Relaxed structures: P63/mmc Mg(0001) on R-3c AlF3(0001)

9 cells of Mg(0001) on 4 of AlF3(0001), with [1-210] along [1-210]; the film is strained by +1.8% and +1.8% in the plane and −0.8% along its normal. The learned potential PET-MAD placed the film on the substrate, for up to three pairs of terminations. DFT then relaxed up to 6 Å on each side of the interface, with the rest of the substrate held and the rest of the film rigid, and the same atoms of each slab alone.

The interface (Al36F108Mg45), relaxed in r2SCAN+rVV10:
189
Lattice="-9.5902 0 0 4.7951 -8.3054 0 0 0 44.8" pbc="T T F"
F -2.363 -6.904 6.856
F -4.76 -2.751 6.856
F 2.723 -6.011 7.065
F 0.325 -1.858 7.065
F 1.335 -8.228 7.453
F -1.063 -4.075 7.453
Al 2.224 -7.052 8.241
Al -0.174 -2.899 8.241
Al -2.379 -6.89 8.466
Al -4.777 -2.737 8.466
F -3.902 -6.656 9.269
F -4.333 -4.217 9.257
F -6.3 -2.504 9.269
F -6.731 -0.065 9.257
F 2.954 -8.279 9.381
F 0.884 -6.622 9.352
F 3.282 -5.855 9.441
F -1.46 -5.789 9.415
F 0.557 -4.127 9.381
F -1.514 -2.469 9.352
F 0.885 -1.702 9.441
F -3.857 -1.637 9.415
Al -4.873 -5.567 10.394
Al 0.04 -5.494 10.419
Al -7.271 -1.414 10.394
Al -2.357 -1.341 10.419
F -0.502 -6.91 11.436
F -3.378 -5.261 11.406
F -5.736 -4.387 11.441
F -2.899 -2.757 11.436
F -5.776 -1.108 11.406
F -8.133 -0.234 11.441
F -5.273 -6.929 11.473
F 1.463 -5.271 11.473
F -0.949 -4.408 11.458
F -7.67 -2.777 11.473
F -0.934 -1.119 11.473
F -3.347 -0.256 11.458
Al -0.01 -8.302 12.483
Al -7.184 -4.154 12.507
Al -2.408 -4.149 12.483
Al -9.582 -0.001 12.507
F -1.441 -8.033 13.537
F 3.354 -8.033 13.537
F -3.839 -7.194 13.537
F 0.956 -7.194 13.537
F -1.913 -5.537 13.537
F 2.882 -5.537 13.537
F -3.839 -3.88 13.537
F 0.956 -3.88 13.537
F -6.236 -3.041 13.537
F -1.441 -3.041 13.537
F -4.311 -1.384 13.537
F 0.484 -1.384 13.537
Al -2.398 -6.921 14.577
Al 2.398 -6.921 14.577
Al -4.795 -2.768 14.577
Al 0 -2.768 14.577
F -0.957 -6.649 15.617
F 3.839 -6.649 15.617
F -3.354 -5.809 15.617
F 1.441 -5.809 15.617
F -5.28 -4.153 15.617
F -0.485 -4.153 15.617
F -3.354 -2.496 15.617
F 1.441 -2.496 15.617
F -5.752 -1.657 15.617
F -0.957 -1.657 15.617
F -7.677 0 15.617
F -2.882 0 15.617
Al -4.795 -5.537 16.657
Al 0 -5.537 16.657
Al -7.193 -1.384 16.657
Al -2.398 -1.384 16.657
F -4.311 -6.921 17.697
F 0.484 -6.921 17.697
F -6.236 -5.264 17.697
F -1.441 -5.264 17.697
F -3.839 -4.425 17.697
F 0.957 -4.425 17.697
F -6.708 -2.768 17.697
F -1.913 -2.768 17.697
F -8.634 -1.112 17.697
F -3.839 -1.112 17.697
F -6.236 -0.273 17.697
F -1.441 -0.273 17.697
Al -2.398 -4.153 18.737
Al 2.398 -4.153 18.737
Al -4.795 0 18.737
Al 0 0 18.737
F -3.354 -8.033 19.777
F 1.441 -8.033 19.777
F -0.957 -7.194 19.777
F 3.839 -7.194 19.777
F -2.882 -5.537 19.777
F 1.913 -5.537 19.777
F -5.752 -3.88 19.777
F -0.957 -3.88 19.777
F -3.354 -3.041 19.777
F 1.441 -3.041 19.777
F -5.28 -1.384 19.777
F -0.485 -1.384 19.777
Al -2.423 -6.909 20.828
Al 2.407 -6.936 20.81
Al -4.803 -2.765 20.839
Al 0.019 -2.77 20.807
F 0.956 -6.699 21.839
F -1.422 -5.781 21.795
F 0.564 -4.175 21.799
F -1.425 -2.534 21.828
F -3.808 -1.649 21.845
F -1.853 -0.026 21.831
F -1.945 -8.277 21.877
F -3.845 -6.594 21.928
F 3.315 -5.838 21.903
F -4.374 -4.14 21.927
F -6.233 -2.431 21.892
F 0.954 -1.653 21.867
Al 0.029 -5.54 22.822
Al -2.338 -1.412 22.867
Al -7.221 -1.335 22.948
Al -4.894 -5.524 22.997
F -0.966 -4.356 23.732
F -3.26 -0.213 23.848
F -0.539 -6.909 23.86
F -2.891 -2.796 23.878
F -0.9 -1.216 23.938
F 1.39 -5.297 23.961
F -7.671 -2.713 23.993
F -5.776 -1.01 24.005
F -8.192 -0.232 23.991
F -5.319 -6.926 24.075
F -3.466 -5.223 24.071
F -5.868 -4.456 24.052
Al -2.279 -4.204 24.846
Al 0.15 -8.219 24.85
Al 2.135 -4.101 25.121
Al -0.089 -0.057 25.113
F 0.429 -3.757 25.74
F -1.736 -5.521 25.861
F 0.686 -6.993 25.991
F -4.401 -1.146 26.036
F -1.695 -0.02 25.957
F -2.4 -3.164 26.218
Mg 1.702 -6.295 27.6
Mg -7.959 -0.665 27.55
Mg -1.606 -6.31 27.68
Mg -6.282 -3.657 27.69
Mg 0.213 -3.417 27.655
Mg -4.669 -6.257 27.814
Mg -1.426 -0.695 27.796
Mg -4.901 -0.869 27.909
Mg -3.187 -3.541 27.988
Mg 1.666 -8.124 30.219
Mg 0.09 -5.331 30.152
Mg -7.871 -2.549 30.205
Mg -4.684 -8.117 30.292
Mg -1.544 -8.077 30.284
Mg -6.334 -5.385 30.273
Mg -3.082 -5.37 30.326
Mg -4.735 -2.611 30.34
Mg -1.473 -2.575 30.272
Mg -4.709 -6.267 32.812
Mg -1.512 -6.267 32.812
Mg 1.685 -6.267 32.812
Mg -6.307 -3.499 32.812
Mg -3.11 -3.499 32.812
Mg 0.086 -3.499 32.812
Mg -7.906 -0.73 32.812
Mg -4.709 -0.73 32.812
Mg -1.512 -0.73 32.812
Mg -4.707 -8.114 35.388
Mg -1.51 -8.114 35.388
Mg 1.687 -8.114 35.388
Mg -6.305 -5.345 35.388
Mg -3.108 -5.345 35.388
Mg 0.088 -5.345 35.388
Mg -7.903 -2.577 35.388
Mg -4.707 -2.577 35.388
Mg -1.51 -2.577 35.388
Mg -4.709 -6.268 37.981
Mg -1.512 -6.268 37.981
Mg 1.685 -6.268 37.981
Mg -6.307 -3.5 37.981
Mg -3.11 -3.5 37.981
Mg 0.087 -3.5 37.981
Mg -7.905 -0.731 37.981
Mg -4.709 -0.731 37.981
Mg -1.512 -0.731 37.981

The strained slab of P63/mmc Mg(0001) alone (Mg45), relaxed in r2SCAN+rVV10:
45
Lattice="-9.5902 0 0 4.7951 -8.3054 0 0 0 24" pbc="T T F"
Mg -4.719 -6.296 6.834
Mg -1.523 -6.296 6.835
Mg 1.675 -6.298 6.833
Mg -6.316 -3.527 6.835
Mg -3.121 -3.526 6.834
Mg 0.077 -3.528 6.834
Mg -7.915 -0.759 6.835
Mg -4.72 -0.758 6.836
Mg -1.522 -0.759 6.834
Mg -4.718 -8.141 9.426
Mg -1.52 -8.14 9.426
Mg 1.678 -8.141 9.424
Mg -6.319 -5.373 9.425
Mg -3.121 -5.372 9.426
Mg 0.078 -5.373 9.426
Mg -7.914 -2.603 9.426
Mg -4.719 -2.604 9.427
Mg -1.522 -2.604 9.427
Mg -4.719 -6.298 11.998
Mg -1.523 -6.298 11.998
Mg 1.674 -6.298 11.998
Mg -6.318 -3.529 11.998
Mg -3.121 -3.529 11.998
Mg 0.076 -3.529 11.998
Mg -7.916 -0.761 11.998
Mg -4.719 -0.761 11.998
Mg -1.523 -0.761 11.998
Mg -4.717 -8.144 14.574
Mg -1.52 -8.144 14.574
Mg 1.676 -8.144 14.574
Mg -6.316 -5.376 14.574
Mg -3.119 -5.376 14.574
Mg 0.078 -5.376 14.574
Mg -7.914 -2.607 14.574
Mg -4.717 -2.607 14.574
Mg -1.52 -2.607 14.574
Mg -4.719 -6.299 17.167
Mg -1.522 -6.299 17.167
Mg 1.674 -6.299 17.167
Mg -6.317 -3.53 17.167
Mg -3.121 -3.53 17.167
Mg 0.076 -3.53 17.167
Mg -7.916 -0.762 17.167
Mg -4.719 -0.762 17.167
Mg -1.522 -0.762 17.167

The interface (Al36F108Mg45), relaxed in r2SCAN+rVV10:
189
Lattice="-9.5902 0 0 4.7951 -8.3054 0 0 0 46.08" pbc="T T F"
F 2.425 -6.735 6.78
F 0.027 -2.582 6.78
Al 2.452 -6.866 8.405
Al 0.054 -2.714 8.405
F -4.001 -6.348 9.057
F -1.356 -5.573 9.128
F -6.399 -2.195 9.057
F -3.754 -1.42 9.128
F 3.098 -8.258 9.165
F 0.938 -6.662 9.173
F -6.295 -5.58 9.207
F 0.7 -4.105 9.165
F -1.46 -2.51 9.173
F -8.692 -1.428 9.207
Al -0.079 -5.516 10.204
Al -2.476 -1.363 10.204
Al -4.809 -5.612 10.307
Al -7.207 -1.459 10.307
F -3.366 -5.192 11.24
F -5.726 -4.38 11.237
F -5.763 -1.04 11.24
F -8.123 -0.228 11.237
F -5.352 -6.941 11.315
F -0.512 -6.894 11.278
F 1.435 -5.284 11.253
F -0.906 -4.34 11.319
F -7.749 -2.789 11.315
F -2.909 -2.741 11.278
F -0.963 -1.131 11.253
F -3.304 -0.188 11.319
Al 0.009 -8.269 12.31
Al 2.387 -4.186 12.319
Al -2.388 -4.117 12.31
Al -0.01 -0.033 12.319
F -3.843 -7.209 13.346
F 2.913 -5.56 13.337
F -1.931 -5.532 13.343
F -6.241 -3.057 13.346
F -4.329 -1.379 13.343
F 0.515 -1.407 13.337
F 3.354 -8.067 13.382
F -1.442 -8.03 13.362
F 0.946 -7.163 13.379
F -3.839 -3.878 13.362
F 0.956 -3.914 13.382
F -1.452 -3.01 13.379
Al -2.398 -6.921 14.405
Al 2.398 -6.921 14.405
Al -4.795 -2.768 14.405
Al 0 -2.768 14.405
F -0.957 -6.649 15.445
F 3.839 -6.649 15.445
F -3.354 -5.809 15.445
F 1.441 -5.809 15.445
F -5.28 -4.153 15.445
F -0.485 -4.153 15.445
F -3.354 -2.496 15.445
F 1.441 -2.496 15.445
F -5.752 -1.657 15.445
F -0.957 -1.657 15.445
F -7.677 0 15.445
F -2.882 0 15.445
Al -4.795 -5.537 16.485
Al 0 -5.537 16.485
Al -7.193 -1.384 16.485
Al -2.398 -1.384 16.485
F -4.311 -6.921 17.526
F 0.484 -6.921 17.526
F -6.236 -5.264 17.526
F -1.441 -5.264 17.526
F -3.839 -4.425 17.526
F 0.957 -4.425 17.526
F -6.708 -2.768 17.526
F -1.913 -2.768 17.526
F -8.634 -1.112 17.526
F -3.839 -1.112 17.526
F -6.236 -0.273 17.526
F -1.441 -0.273 17.526
Al -2.398 -4.153 18.565
Al 2.398 -4.153 18.565
Al -4.795 0 18.565
Al 0 0 18.565
F -3.354 -8.033 19.605
F 1.441 -8.033 19.605
F -0.957 -7.194 19.605
F 3.839 -7.194 19.605
F -2.882 -5.537 19.605
F 1.913 -5.537 19.605
F -5.752 -3.88 19.605
F -0.957 -3.88 19.605
F -3.354 -3.041 19.605
F 1.441 -3.041 19.605
F -5.28 -1.384 19.605
F -0.485 -1.384 19.605
Al -2.398 -6.921 20.645
Al 2.398 -6.921 20.645
Al -4.795 -2.768 20.645
Al 0 -2.768 20.645
F -1.925 -8.299 21.705
F 0.947 -6.686 21.7
F -3.854 -6.644 21.66
F -1.437 -5.827 21.71
F 3.337 -5.797 21.677
F 0.463 -4.161 21.702
F -4.315 -4.142 21.691
F -6.216 -2.464 21.706
F -1.45 -2.539 21.693
F 0.947 -1.662 21.694
F -3.821 -1.634 21.671
F -1.87 -0.007 21.651
Al 0.011 -5.56 22.745
Al -4.811 -5.545 22.724
Al -2.355 -1.371 22.69
Al -7.212 -1.376 22.761
F -5.298 -6.937 23.724
F -3.309 -5.262 23.694
F 1.451 -5.286 23.75
F -0.939 -1.135 23.744
F -3.283 -0.228 23.72
F -0.515 -6.944 23.835
F -0.978 -4.501 23.838
F -5.729 -4.434 23.787
F -7.646 -2.778 23.773
F -2.986 -2.708 23.776
F -5.772 -1.042 23.818
F -8.156 -0.26 23.8
Al -2.449 -4.073 24.711
Al -4.654 -0.028 24.763
Al 4.773 -8.268 24.862
Al -7.183 -4.168 24.862
F 3.223 -8.08 25.759
F 2.868 -5.624 25.812
F 0.891 -3.904 25.779
F -1.465 -3.097 25.796
F 0.824 -7.152 25.883
F -3.956 -7.134 25.892
F -6.259 -3.135 25.92
F 0.46 -1.384 25.851
F -3.45 -4.53 26.022
F -4.54 -1.252 25.958
Al -0.028 -2.768 26.915
Al 2.336 -6.951 26.957
Mg -3.745 -5.886 27.49
Mg -5.392 -2.359 27.505
F -1.197 -1.593 27.791
F 1.436 -5.615 27.888
Mg -0.375 -5.332 28.842
Mg 4.07 -8.224 29.003
Mg -2.143 -8.105 29.014
Mg -2.283 -2.856 29.036
Mg -6.392 -5.159 29.156
Mg -3.857 -0.127 29.212
Mg 1.428 -2.6 29.295
Mg -2.173 -6.294 31.536
Mg -3.86 -3.641 31.525
Mg 1.027 -6.391 31.59
Mg -0.57 -3.609 31.601
Mg -5.474 -0.882 31.635
Mg -2.198 -0.889 31.64
Mg -8.607 -0.784 31.616
Mg -5.369 -6.428 31.679
Mg -6.984 -3.668 31.747
Mg -2.189 -8.239 34.178
Mg 1.008 -8.239 34.178
Mg 4.205 -8.239 34.178
Mg -3.787 -5.471 34.178
Mg -0.591 -5.471 34.178
Mg 2.606 -5.471 34.178
Mg -5.386 -2.702 34.178
Mg -2.189 -2.702 34.178
Mg 1.008 -2.702 34.178
Mg -5.386 -6.396 36.754
Mg -2.189 -6.396 36.754
Mg 1.008 -6.396 36.754
Mg -6.984 -3.627 36.754
Mg -3.787 -3.627 36.754
Mg -0.59 -3.627 36.754
Mg -8.582 -0.859 36.754
Mg -5.386 -0.859 36.754
Mg -2.189 -0.859 36.754
Mg -2.19 -8.24 39.347
Mg 1.007 -8.24 39.347
Mg 4.204 -8.24 39.347
Mg -3.788 -5.471 39.347
Mg -0.592 -5.471 39.347
Mg 2.605 -5.471 39.347
Mg -5.387 -2.703 39.347
Mg -2.19 -2.703 39.347
Mg 1.007 -2.703 39.347
